Relaxed structures from a DFT study of an adlayer of MeCp on Rh(111)

They can include metastable forms and reference structures, such as a clean host or a free molecule. Learned potentials proposed many of the starting structures, and made any amorphous part.

A slab (C6H7Rh64), relaxed in rev-vdW-DF2 with the first 32 atoms held:
77
Lattice="10.7803 0 0 -5.3901 9.336 0 0 0 25" pbc="T T F"
Rh 0 1.556 6
Rh 2.695 1.556 6
Rh 5.39 1.556 6
Rh 8.085 1.556 6
Rh -1.347 3.89 6
Rh 1.347 3.89 6
Rh 4.043 3.89 6
Rh 6.738 3.89 6
Rh -2.695 6.224 6
Rh 0 6.224 6
Rh 2.695 6.224 6
Rh 5.39 6.224 6
Rh -4.043 8.558 6
Rh -1.348 8.558 6
Rh 1.348 8.558 6
Rh 4.043 8.558 6
Rh 1.347 0.778 8.2
Rh 4.043 0.778 8.2
Rh 6.738 0.778 8.2
Rh 9.433 0.778 8.2
Rh 0 3.112 8.2
Rh 2.695 3.112 8.2
Rh 5.39 3.112 8.2
Rh 8.085 3.112 8.2
Rh -1.347 5.446 8.2
Rh 1.347 5.446 8.2
Rh 4.043 5.446 8.2
Rh 6.738 5.446 8.2
Rh -2.695 7.78 8.2
Rh 0 7.78 8.2
Rh 2.695 7.78 8.2
Rh 5.39 7.78 8.2
Rh 2.69 0.003 10.364
Rh 8.08 0.002 10.383
Rh 1.331 2.331 10.364
Rh 4.05 2.33 10.363
Rh 6.746 2.324 10.375
Rh 9.417 2.325 10.376
Rh -0.006 4.674 10.363
Rh 2.689 4.684 10.366
Rh 5.385 4.674 10.365
Rh 8.079 4.667 10.361
Rh -1.348 7.007 10.36
Rh 1.348 7.023 10.383
Rh 4.033 7.025 10.383
Rh 6.728 7.007 10.36
Rh 0.013 9.332 10.38
Rh 5.369 9.332 10.381
Rh 0.024 1.574 12.518
Rh 2.685 1.563 12.528
Rh 5.343 1.578 12.52
Rh -1.355 3.904 12.525
Rh 1.34 3.892 12.528
Rh 4.032 3.893 12.527
Rh 6.725 3.908 12.526
Rh -2.703 6.226 12.526
Rh -0.024 6.216 12.524
Rh 2.687 6.194 12.515
Rh 5.398 6.217 12.526
Rh -4.034 8.553 12.527
Rh -1.376 8.554 12.526
Rh 8.072 1.582 12.606
Rh 1.318 8.559 12.691
Rh 4.055 8.56 12.687
C 6.883 0.141 14.682
C 9.24 0.186 14.675
C 8.045 1.068 14.661
C 1.959 8.118 14.722
C 3.437 8.145 14.721
H 10.202 0.543 15.049
H 5.912 0.462 15.067
H 1.392 7.28 15.132
H 4.035 7.333 15.137
H 7.123 2.902 15.363
H 8.903 2.931 15.37
C 8.023 2.294 15.546
H 8.023 1.991 16.61

A slab (C6H7Rh64), relaxed in rev-vdW-DF2 with the first 32 atoms held:
77
Lattice="10.7803 0 0 -5.3901 9.336 0 0 0 25" pbc="T T F"
Rh 0 1.556 6
Rh 2.695 1.556 6
Rh 5.39 1.556 6
Rh 8.085 1.556 6
Rh -1.347 3.89 6
Rh 1.347 3.89 6
Rh 4.043 3.89 6
Rh 6.738 3.89 6
Rh -2.695 6.224 6
Rh 0 6.224 6
Rh 2.695 6.224 6
Rh 5.39 6.224 6
Rh -4.043 8.558 6
Rh -1.348 8.558 6
Rh 1.348 8.558 6
Rh 4.043 8.558 6
Rh 1.347 0.778 8.2
Rh 4.043 0.778 8.2
Rh 6.738 0.778 8.2
Rh 9.433 0.778 8.2
Rh 0 3.112 8.2
Rh 2.695 3.112 8.2
Rh 5.39 3.112 8.2
Rh 8.085 3.112 8.2
Rh -1.347 5.446 8.2
Rh 1.347 5.446 8.2
Rh 4.043 5.446 8.2
Rh 6.738 5.446 8.2
Rh -2.695 7.78 8.2
Rh 0 7.78 8.2
Rh 2.695 7.78 8.2
Rh 5.39 7.78 8.2
Rh 2.689 0.002 10.364
Rh 8.08 0.004 10.388
Rh 10.759 0 10.373
Rh 1.332 2.332 10.361
Rh 4.053 2.329 10.364
Rh 6.746 2.325 10.38
Rh 9.41 2.322 10.387
Rh -0.007 4.671 10.361
Rh 2.691 4.684 10.363
Rh 5.387 4.672 10.366
Rh 8.079 4.666 10.36
Rh -1.349 7.008 10.36
Rh 1.346 7.021 10.381
Rh 4.033 7.019 10.372
Rh 6.728 7.007 10.361
Rh 0.013 9.334 10.378
Rh 0.023 1.576 12.515
Rh 2.688 1.563 12.526
Rh 5.349 1.584 12.517
Rh -1.358 3.913 12.522
Rh 1.343 3.894 12.524
Rh 4.031 3.897 12.527
Rh 6.728 3.915 12.526
Rh -2.705 6.23 12.526
Rh -0.025 6.217 12.524
Rh 2.685 6.196 12.517
Rh 5.389 6.223 12.529
Rh -4.042 8.558 12.529
Rh -1.379 8.554 12.523
Rh 4.056 8.557 12.611
Rh 8.086 1.577 12.726
Rh 1.321 8.549 12.679
C 3.529 8.849 14.644
C 7.298 1.237 14.74
C 2.186 8.236 14.679
C 1.196 9.28 14.714
C 8.716 0.982 14.756
H -0.037 1.712 15.04
H 2.017 7.219 15.038
H 0.187 9.162 15.111
H 6.844 2.141 15.152
H 4.354 8.382 15.197
H -1.31 2.917 15.377
C -1.055 1.85 15.451
H 9.769 1.571 16.521

A slab (C6H7Rh64), relaxed in rev-vdW-DF2 with the first 32 atoms held:
77
Lattice="10.7803 0 0 -5.3901 9.336 0 0 0 25" pbc="T T F"
Rh 0 1.556 6
Rh 2.695 1.556 6
Rh 5.39 1.556 6
Rh 8.085 1.556 6
Rh -1.347 3.89 6
Rh 1.347 3.89 6
Rh 4.043 3.89 6
Rh 6.738 3.89 6
Rh -2.695 6.224 6
Rh 0 6.224 6
Rh 2.695 6.224 6
Rh 5.39 6.224 6
Rh -4.043 8.558 6
Rh -1.348 8.558 6
Rh 1.348 8.558 6
Rh 4.043 8.558 6
Rh 1.347 0.778 8.2
Rh 4.043 0.778 8.2
Rh 6.738 0.778 8.2
Rh 9.433 0.778 8.2
Rh 0 3.112 8.2
Rh 2.695 3.112 8.2
Rh 5.39 3.112 8.2
Rh 8.085 3.112 8.2
Rh -1.347 5.446 8.2
Rh 1.347 5.446 8.2
Rh 4.043 5.446 8.2
Rh 6.738 5.446 8.2
Rh -2.695 7.78 8.2
Rh 0 7.78 8.2
Rh 2.695 7.78 8.2
Rh 5.39 7.78 8.2
Rh 1.343 2.337 10.364
Rh 4.038 2.332 10.361
Rh 6.73 2.337 10.363
Rh -1.352 2.351 10.365
Rh -2.694 4.683 10.373
Rh -0.006 4.689 10.384
Rh 2.685 4.674 10.359
Rh 5.389 4.674 10.361
Rh -4.031 7.002 10.373
Rh -1.352 7.006 10.383
Rh 1.319 6.997 10.384
Rh 4.034 7.004 10.365
Rh -5.382 9.333 10.361
Rh -2.683 9.326 10.384
Rh -0.017 9.325 10.38
Rh 2.678 9.333 10.365
Rh -0.011 1.561 12.527
Rh 2.685 1.582 12.528
Rh 5.383 1.579 12.524
Rh 8.08 1.563 12.528
Rh -1.352 3.862 12.519
Rh 1.356 3.885 12.527
Rh 4.038 3.895 12.526
Rh 6.72 3.889 12.527
Rh 2.703 6.221 12.523
Rh 5.367 6.226 12.526
Rh -4.086 8.587 12.519
Rh 1.368 8.584 12.511
Rh 4.034 8.567 12.525
Rh -2.728 6.224 12.59
Rh 0.006 6.212 12.713
Rh -1.355 8.58 12.702
C -2.297 6.529 14.629
C -0.97 5.891 14.694
C -2.052 7.986 14.694
C -0.634 8.215 14.737
C 0.057 6.9 14.779
H -0.833 4.87 15.057
H -2.798 8.688 15.072
H -0.169 9.113 15.149
H -3.147 6.088 15.161
H 2.115 7.444 15.2
H 1.753 5.709 15.399
C 1.349 6.723 15.529
H 1.173 6.889 16.608

A slab (C6H7Rh64), relaxed in rev-vdW-DF2 with the first 32 atoms held:
77
Lattice="10.7803 0 0 -5.3901 9.336 0 0 0 25" pbc="T T F"
Rh 0 1.556 6
Rh 2.695 1.556 6
Rh 5.39 1.556 6
Rh 8.085 1.556 6
Rh -1.347 3.89 6
Rh 1.347 3.89 6
Rh 4.043 3.89 6
Rh 6.738 3.89 6
Rh -2.695 6.224 6
Rh 0 6.224 6
Rh 2.695 6.224 6
Rh 5.39 6.224 6
Rh -4.043 8.558 6
Rh -1.348 8.558 6
Rh 1.348 8.558 6
Rh 4.043 8.558 6
Rh 1.347 0.778 8.2
Rh 4.043 0.778 8.2
Rh 6.738 0.778 8.2
Rh 9.433 0.778 8.2
Rh 0 3.112 8.2
Rh 2.695 3.112 8.2
Rh 5.39 3.112 8.2
Rh 8.085 3.112 8.2
Rh -1.347 5.446 8.2
Rh 1.347 5.446 8.2
Rh 4.043 5.446 8.2
Rh 6.738 5.446 8.2
Rh -2.695 7.78 8.2
Rh 0 7.78 8.2
Rh 2.695 7.78 8.2
Rh 5.39 7.78 8.2
Rh 1.34 2.337 10.363
Rh 6.733 2.337 10.364
Rh 9.428 2.332 10.361
Rh 4.038 2.351 10.365
Rh -0.001 4.674 10.361
Rh 2.696 4.683 10.373
Rh 5.384 4.69 10.384
Rh 8.075 4.674 10.359
Rh -1.356 7.004 10.365
Rh 1.359 7.002 10.373
Rh 4.038 7.006 10.384
Rh 6.71 6.998 10.383
Rh -2.712 9.333 10.365
Rh 0.008 9.333 10.361
Rh 2.707 9.327 10.383
Rh 5.372 9.326 10.381
Rh -0.007 1.579 12.524
Rh 2.69 1.563 12.528
Rh 5.379 1.561 12.527
Rh 8.075 1.583 12.528
Rh -1.352 3.896 12.526
Rh 1.33 3.889 12.527
Rh 4.038 3.862 12.519
Rh 6.746 3.886 12.527
Rh -2.687 6.221 12.523
Rh -0.023 6.226 12.526
Rh -4.022 8.584 12.51
Rh -1.356 8.567 12.525
Rh 1.304 8.587 12.519
Rh 2.664 6.222 12.59
Rh 5.397 6.215 12.717
Rh 4.034 8.581 12.7
C 3.101 6.52 14.629
C 4.438 5.901 14.698
C 3.326 7.98 14.691
C 4.74 8.229 14.737
C 5.45 6.924 14.781
H 4.588 4.883 15.067
H 2.569 8.673 15.064
H 5.192 9.134 15.15
H 2.257 6.068 15.162
H -3.284 7.508 15.202
H 7.171 5.766 15.397
C 6.746 6.771 15.529
H 6.567 6.93 16.609

A slab (C6H7Rh64), relaxed in rev-vdW-DF2 with the first 32 atoms held:
77
Lattice="10.7803 0 0 -5.3901 9.336 0 0 0 25" pbc="T T F"
Rh 0 1.556 6
Rh 2.695 1.556 6
Rh 5.39 1.556 6
Rh 8.085 1.556 6
Rh -1.347 3.89 6
Rh 1.347 3.89 6
Rh 4.043 3.89 6
Rh 6.738 3.89 6
Rh -2.695 6.224 6
Rh 0 6.224 6
Rh 2.695 6.224 6
Rh 5.39 6.224 6
Rh -4.043 8.558 6
Rh -1.348 8.558 6
Rh 1.348 8.558 6
Rh 4.043 8.558 6
Rh 1.347 0.778 8.2
Rh 4.043 0.778 8.2
Rh 6.738 0.778 8.2
Rh 9.433 0.778 8.2
Rh 0 3.112 8.2
Rh 2.695 3.112 8.2
Rh 5.39 3.112 8.2
Rh 8.085 3.112 8.2
Rh -1.347 5.446 8.2
Rh 1.347 5.446 8.2
Rh 4.043 5.446 8.2
Rh 6.738 5.446 8.2
Rh -2.695 7.78 8.2
Rh 0 7.78 8.2
Rh 2.695 7.78 8.2
Rh 5.39 7.78 8.2
Rh 2.692 0.002 10.363
Rh 8.08 0.003 10.387
Rh 1.331 2.332 10.362
Rh 4.049 2.33 10.36
Rh 6.744 2.323 10.375
Rh 9.419 2.326 10.375
Rh -0.007 4.673 10.364
Rh 2.689 4.686 10.367
Rh 5.385 4.673 10.365
Rh 8.08 4.666 10.361
Rh -1.348 7.007 10.359
Rh 1.348 7.021 10.381
Rh 4.033 7.023 10.379
Rh 6.728 7.007 10.359
Rh 0.018 9.329 10.384
Rh 5.37 9.332 10.38
Rh 0.023 1.575 12.516
Rh 2.684 1.564 12.523
Rh 5.345 1.582 12.516
Rh -1.356 3.904 12.529
Rh 1.34 3.893 12.527
Rh 4.03 3.897 12.526
Rh 6.727 3.909 12.528
Rh -2.702 6.225 12.526
Rh -0.024 6.22 12.524
Rh 2.685 6.197 12.516
Rh 5.4 6.216 12.523
Rh -4.031 8.554 12.524
Rh -1.375 8.553 12.524
Rh 8.066 1.581 12.611
Rh 1.318 8.563 12.724
Rh 4.059 8.558 12.679
C 8.053 0.981 14.643
C 9.268 0.142 14.678
C 2.016 8.041 14.738
C 3.491 8.093 14.714
C 6.896 0.052 14.755
H 10.228 0.52 15.035
H 5.232 1.418 15.049
H 1.472 7.185 15.145
H 4.11 7.288 15.112
H 8.031 1.928 15.196
H -0.542 9.042 15.375
C 5.634 0.47 15.454
H 5.851 0.643 16.525

A slab (C12H14Rh64), relaxed in rev-vdW-DF2 with the first 32 atoms held:
90
Lattice="10.7803 0 0 -5.3901 9.336 0 0 0 25" pbc="T T F"
Rh 0 1.556 6
Rh 2.695 1.556 6
Rh 5.39 1.556 6
Rh 8.085 1.556 6
Rh -1.347 3.89 6
Rh 1.347 3.89 6
Rh 4.043 3.89 6
Rh 6.738 3.89 6
Rh -2.695 6.224 6
Rh 0 6.224 6
Rh 2.695 6.224 6
Rh 5.39 6.224 6
Rh -4.043 8.558 6
Rh -1.348 8.558 6
Rh 1.348 8.558 6
Rh 4.043 8.558 6
Rh 1.347 0.778 8.2
Rh 4.043 0.778 8.2
Rh 6.738 0.778 8.2
Rh 9.433 0.778 8.2
Rh 0 3.112 8.2
Rh 2.695 3.112 8.2
Rh 5.39 3.112 8.2
Rh 8.085 3.112 8.2
Rh -1.347 5.446 8.2
Rh 1.347 5.446 8.2
Rh 4.043 5.446 8.2
Rh 6.738 5.446 8.2
Rh -2.695 7.78 8.2
Rh 0 7.78 8.2
Rh 2.695 7.78 8.2
Rh 5.39 7.78 8.2
Rh 2.688 0.002 10.387
Rh 1.361 2.321 10.384
Rh 4.037 2.334 10.379
Rh 6.719 2.328 10.368
Rh 9.43 2.332 10.354
Rh -0.004 4.672 10.355
Rh 2.696 4.677 10.367
Rh 5.378 4.682 10.378
Rh 8.076 4.674 10.353
Rh -1.356 7.027 10.386
Rh 1.352 7.003 10.364
Rh 4.036 7.004 10.379
Rh 6.716 7.005 10.378
Rh -0.005 9.335 10.375
Rh 2.696 9.325 10.377
Rh 5.379 9.322 10.379
Rh -0.033 1.584 12.513
Rh 8.08 1.579 12.514
Rh -1.361 3.893 12.522
Rh 1.312 3.903 12.517
Rh 4.035 3.895 12.502
Rh 6.749 3.886 12.514
Rh -2.691 6.199 12.513
Rh -0.019 6.207 12.517
Rh -4.059 8.557 12.503
Rh 1.337 8.565 12.507
Rh 5.399 1.568 12.592
Rh 2.66 6.213 12.601
Rh 2.662 1.585 12.698
Rh 5.396 6.205 12.702
Rh -1.345 8.534 12.702
Rh 4.019 8.58 12.7
C 4.938 1.314 14.649
C 2.596 0.817 14.714
C 3.564 1.881 14.671
C 4.474 5.909 14.673
C 3.1 6.478 14.651
C 5.443 6.971 14.724
C 3.3 7.952 14.675
C 4.706 8.253 14.724
C -2.055 8.872 14.715
C -0.65 9.177 14.676
H 3.371 2.88 15.067
H 4.664 4.909 15.071
H 0.118 8.511 15.077
H 2.533 8.62 15.072
H 1.603 0.924 15.151
H 6.437 6.863 15.16
H -2.462 7.959 15.152
H 5.115 9.168 15.156
H 6.981 1.471 15.369
H 6.101 3.005 15.361
H 1.944 4.789 15.378
H 1.057 6.319 15.373
C 5.994 1.925 15.545
C 2.047 5.872 15.553
H 5.727 1.777 16.61
H 2.313 6.03 16.616

A slab (C12H14Rh64), relaxed in rev-vdW-DF2 with the first 32 atoms held:
90
Lattice="10.7803 0 0 -5.3901 9.336 0 0 0 25" pbc="T T F"
Rh 0 1.556 6
Rh 2.695 1.556 6
Rh 5.39 1.556 6
Rh 8.085 1.556 6
Rh -1.347 3.89 6
Rh 1.347 3.89 6
Rh 4.043 3.89 6
Rh 6.738 3.89 6
Rh -2.695 6.224 6
Rh 0 6.224 6
Rh 2.695 6.224 6
Rh 5.39 6.224 6
Rh -4.043 8.558 6
Rh -1.348 8.558 6
Rh 1.348 8.558 6
Rh 4.043 8.558 6
Rh 1.347 0.778 8.2
Rh 4.043 0.778 8.2
Rh 6.738 0.778 8.2
Rh 9.433 0.778 8.2
Rh 0 3.112 8.2
Rh 2.695 3.112 8.2
Rh 5.39 3.112 8.2
Rh 8.085 3.112 8.2
Rh -1.347 5.446 8.2
Rh 1.347 5.446 8.2
Rh 4.043 5.446 8.2
Rh 6.738 5.446 8.2
Rh -2.695 7.78 8.2
Rh 0 7.78 8.2
Rh 2.695 7.78 8.2
Rh 5.39 7.78 8.2
Rh 5.385 0.001 10.355
Rh 10.776 0.002 10.382
Rh -1.341 2.345 10.369
Rh 4.034 2.34 10.352
Rh 6.737 2.338 10.354
Rh 1.337 2.35 10.377
Rh -2.686 4.676 10.369
Rh -0.004 4.674 10.379
Rh 2.676 4.674 10.376
Rh 5.384 4.688 10.37
Rh -1.343 6.997 10.373
Rh 1.336 6.994 10.376
Rh 4.037 7.006 10.384
Rh 6.734 7.005 10.376
Rh -2.721 9.327 10.385
Rh 2.708 9.327 10.382
Rh -0.005 1.57 12.501
Rh 2.722 1.566 12.513
Rh 5.383 1.57 12.522
Rh 8.049 1.579 12.512
Rh 4.056 3.886 12.511
Rh 6.723 3.891 12.514
Rh -2.704 6.231 12.507
Rh 2.686 6.23 12.502
Rh -1.341 8.59 12.52
Rh 1.319 8.592 12.516
Rh -1.374 3.884 12.613
Rh 5.386 6.213 12.606
Rh 1.365 3.88 12.696
Rh -0.021 6.255 12.697
Rh -4.021 8.571 12.699
Rh 4.002 8.583 12.69
C 0.499 3.605 14.672
C -0.885 4.15 14.658
C 1.448 4.686 14.712
C -0.71 5.627 14.677
C 0.69 5.954 14.716
C 5.351 6.783 14.656
C -4.242 7.676 14.679
C 4.184 7.704 14.668
C -4.661 9.05 14.707
C 4.641 9.067 14.701
H 1.328 0.518 15.137
H 9.454 0.552 15.127
H 0.705 2.616 15.086
H 2.449 4.601 15.134
H -1.484 6.279 15.085
H 1.083 6.88 15.14
H -3.29 7.335 15.091
H 3.222 7.385 15.075
H 8.777 2.454 15.424
H 7.885 3.976 15.442
H 4.469 4.937 15.389
H 6.232 4.975 15.454
C -1.902 3.536 15.592
C 5.332 5.589 15.584
H -1.603 3.698 16.646
H 5.287 5.923 16.639

A slab (C12H14Rh64), relaxed in rev-vdW-DF2 with the first 32 atoms held:
90
Lattice="10.7803 0 0 -5.3901 9.336 0 0 0 25" pbc="T T F"
Rh 0 1.556 6
Rh 2.695 1.556 6
Rh 5.39 1.556 6
Rh 8.085 1.556 6
Rh -1.347 3.89 6
Rh 1.347 3.89 6
Rh 4.043 3.89 6
Rh 6.738 3.89 6
Rh -2.695 6.224 6
Rh 0 6.224 6
Rh 2.695 6.224 6
Rh 5.39 6.224 6
Rh -4.043 8.558 6
Rh -1.348 8.558 6
Rh 1.348 8.558 6
Rh 4.043 8.558 6
Rh 1.347 0.778 8.2
Rh 4.043 0.778 8.2
Rh 6.738 0.778 8.2
Rh 9.433 0.778 8.2
Rh 0 3.112 8.2
Rh 2.695 3.112 8.2
Rh 5.39 3.112 8.2
Rh 8.085 3.112 8.2
Rh -1.347 5.446 8.2
Rh 1.347 5.446 8.2
Rh 4.043 5.446 8.2
Rh 6.738 5.446 8.2
Rh -2.695 7.78 8.2
Rh 0 7.78 8.2
Rh 2.695 7.78 8.2
Rh 5.39 7.78 8.2
Rh 8.101 -0.001 10.366
Rh 10.776 0.005 10.377
Rh 1.324 2.33 10.381
Rh 4.025 2.33 10.358
Rh 6.752 2.334 10.353
Rh -1.335 2.351 10.421
Rh -2.683 4.673 10.387
Rh -0.014 4.672 10.387
Rh 2.677 4.668 10.356
Rh 5.392 4.683 10.359
Rh -4.035 7.008 10.38
Rh -1.355 6.994 10.369
Rh 1.329 6.996 10.378
Rh 4.042 7.019 10.366
Rh -2.717 9.324 10.379
Rh -0.008 9.331 10.354
Rh 2.721 1.573 12.508
Rh 5.384 1.561 12.519
Rh 8.041 1.577 12.512
Rh 1.378 3.884 12.515
Rh 4.039 3.894 12.518
Rh 6.696 3.878 12.51
Rh 2.704 6.225 12.51
Rh 5.377 6.191 12.509
Rh -1.333 8.592 12.509
Rh 1.341 8.579 12.511
Rh -2.698 6.226 12.574
Rh -4.042 8.54 12.65
Rh 4.007 8.557 12.59
Rh -0.005 1.548 12.708
Rh 0.03 6.247 12.679
Rh -1.36 3.897 12.762
C -2.183 6.077 14.619
C 5.752 8.136 14.627
C 4.431 8.8 14.643
C 10.123 0.917 14.686
C 0.768 1.113 14.722
C 0.128 5.557 14.719
C -0.815 6.639 14.655
C -3.98 9.123 14.701
C -0.639 4.295 14.77
C -2.043 4.609 14.767
H 5.853 7.1 14.96
H -0.605 7.653 15.003
H 9.398 1.613 15.106
H 1.279 1.985 15.134
H 6.662 4.078 15.079
H 1.137 5.638 15.126
H -2.988 8.957 15.124
H -2.973 6.575 15.19
H -0.227 3.41 15.251
H 2.379 8.752 15.344
H 7.787 2.748 15.405
H 3.199 7.171 15.361
C 7.663 3.836 15.48
C 3.341 8.249 15.536
H 7.666 4.114 16.552
H 3.606 8.396 16.601

A slab (C12H14Rh64), relaxed in rev-vdW-DF2 with the first 32 atoms held:
90
Lattice="10.7803 0 0 -5.3901 9.336 0 0 0 25" pbc="T T F"
Rh 0 1.556 6
Rh 2.695 1.556 6
Rh 5.39 1.556 6
Rh 8.085 1.556 6
Rh -1.347 3.89 6
Rh 1.347 3.89 6
Rh 4.043 3.89 6
Rh 6.738 3.89 6
Rh -2.695 6.224 6
Rh 0 6.224 6
Rh 2.695 6.224 6
Rh 5.39 6.224 6
Rh -4.043 8.558 6
Rh -1.348 8.558 6
Rh 1.348 8.558 6
Rh 4.043 8.558 6
Rh 1.347 0.778 8.2
Rh 4.043 0.778 8.2
Rh 6.738 0.778 8.2
Rh 9.433 0.778 8.2
Rh 0 3.112 8.2
Rh 2.695 3.112 8.2
Rh 5.39 3.112 8.2
Rh 8.085 3.112 8.2
Rh -1.347 5.446 8.2
Rh 1.347 5.446 8.2
Rh 4.043 5.446 8.2
Rh 6.738 5.446 8.2
Rh -2.695 7.78 8.2
Rh 0 7.78 8.2
Rh 2.695 7.78 8.2
Rh 5.39 7.78 8.2
Rh 5.385 0.006 10.382
Rh 1.352 2.326 10.354
Rh 4.053 2.325 10.37
Rh 6.721 2.324 10.371
Rh 9.421 2.327 10.355
Rh -0.005 4.688 10.361
Rh 2.696 4.683 10.362
Rh 5.387 4.686 10.37
Rh 8.076 4.682 10.358
Rh -1.353 7.024 10.372
Rh 1.345 7.025 10.372
Rh 4.046 7.016 10.379
Rh 6.726 7.016 10.377
Rh -2.699 9.323 10.402
Rh 2.691 9.322 10.403
Rh 5.385 9.329 10.381
Rh -0.012 1.613 12.508
Rh 2.67 1.602 12.504
Rh 8.082 1.601 12.504
Rh -1.355 3.9 12.519
Rh 1.341 3.9 12.521
Rh 4.034 3.908 12.518
Rh 6.729 3.901 12.518
Rh -2.691 6.196 12.51
Rh -0.005 6.197 12.506
Rh 2.681 6.199 12.51
Rh 5.376 1.587 12.637
Rh 5.39 6.22 12.613
Rh -4.043 8.58 12.676
Rh -1.365 8.567 12.673
Rh 1.345 8.566 12.677
Rh 4.023 8.582 12.673
C 4.191 0.038 14.672
C 6.544 0.056 14.673
C 5.361 0.953 14.672
C 5.383 6.837 14.661
C -4.227 7.748 14.671
C 4.202 7.734 14.667
C -0.748 8.008 14.684
C 0.722 8.019 14.686
C -4.674 9.114 14.683
C 4.633 9.106 14.682
H 3.239 0.368 15.088
H 7.49 0.401 15.087
H 1.27 0.625 15.088
H 9.46 0.609 15.09
H -1.303 7.155 15.075
H 1.287 7.175 15.084
H -3.276 7.415 15.086
H 3.253 7.388 15.076
H 4.503 5.022 15.443
H 6.283 5.033 15.444
H 4.458 2.746 15.478
H 6.238 2.753 15.489
C 5.35 2.121 15.629
C 5.389 5.654 15.599
H 5.345 1.754 16.674
H 5.386 6.003 16.65

A slab (C18H21Rh64), relaxed in rev-vdW-DF2 with the first 32 atoms held:
103
Lattice="10.7803 0 0 -5.3901 9.336 0 0 0 25" pbc="T T F"
Rh 0 1.556 6
Rh 2.695 1.556 6
Rh 5.39 1.556 6
Rh 8.085 1.556 6
Rh -1.347 3.89 6
Rh 1.347 3.89 6
Rh 4.043 3.89 6
Rh 6.738 3.89 6
Rh -2.695 6.224 6
Rh 0 6.224 6
Rh 2.695 6.224 6
Rh 5.39 6.224 6
Rh -4.043 8.558 6
Rh -1.348 8.558 6
Rh 1.348 8.558 6
Rh 4.043 8.558 6
Rh 1.347 0.778 8.2
Rh 4.043 0.778 8.2
Rh 6.738 0.778 8.2
Rh 9.433 0.778 8.2
Rh 0 3.112 8.2
Rh 2.695 3.112 8.2
Rh 5.39 3.112 8.2
Rh 8.085 3.112 8.2
Rh -1.347 5.446 8.2
Rh 1.347 5.446 8.2
Rh 4.043 5.446 8.2
Rh 6.738 5.446 8.2
Rh -2.695 7.78 8.2
Rh 0 7.78 8.2
Rh 2.695 7.78 8.2
Rh 5.39 7.78 8.2
Rh 5.392 4.691 10.349
Rh 10.769 0.015 10.417
Rh 1.34 2.333 10.373
Rh 4.047 2.323 10.354
Rh 6.729 2.323 10.358
Rh 9.429 2.336 10.376
Rh -2.688 4.684 10.355
Rh 0.002 4.68 10.377
Rh 2.689 4.685 10.357
Rh -4.044 7.021 10.371
Rh -1.338 7.014 10.396
Rh 1.329 7.018 10.399
Rh 4.038 7.02 10.369
Rh -2.711 9.325 10.401
Rh -0.007 9.332 10.378
Rh 2.691 9.324 10.402
Rh 2.698 1.558 12.487
Rh 8.058 1.585 12.499
Rh 4.085 3.911 12.484
Rh 6.719 3.904 12.496
Rh -2.711 6.215 12.503
Rh 2.711 6.231 12.493
Rh 5.376 1.601 12.598
Rh -0.025 1.656 12.637
Rh -1.415 3.899 12.57
Rh 1.467 3.892 12.604
Rh -0.024 6.157 12.649
Rh 5.392 6.208 12.587
Rh -4.062 8.571 12.707
Rh -1.372 8.56 12.678
Rh 1.317 8.567 12.709
Rh 4.011 8.585 12.665
C 4.123 0.212 14.634
C 5.29 1.122 14.643
C -0.025 2.726 14.583
C 1.357 3.209 14.643
C -0.898 3.933 14.599
C 1.36 4.643 14.633
C -0.02 5.138 14.585
C 5.297 6.718 14.636
C 4.125 7.621 14.625
C 6.475 0.233 14.671
C -4.304 7.615 14.672
C -0.82 8.192 14.715
C 0.659 8.199 14.733
C -4.738 8.981 14.721
C 4.564 8.981 14.697
H 3.161 0.546 15.023
H 2.194 2.6 14.991
H 2.203 5.247 14.977
H 3.166 7.285 15.019
H 9.361 0.44 15.143
H 7.42 0.593 15.078
H -3.359 7.263 15.086
H 1.216 0.447 15.196
H -0.325 1.909 15.244
H -1.408 7.393 15.16
H 1.229 7.403 15.209
H -0.304 5.94 15.271
H 8.099 3.046 15.44
H -2.678 4.826 15.434
H 4.333 2.871 15.463
H 6.102 2.924 15.512
H 6.112 4.921 15.513
H 4.343 4.968 15.458
C 5.236 2.264 15.619
C -2.049 3.936 15.571
C 5.243 5.577 15.615
H -1.668 3.94 16.613
H 5.218 1.878 16.657
H 5.221 5.966 16.653
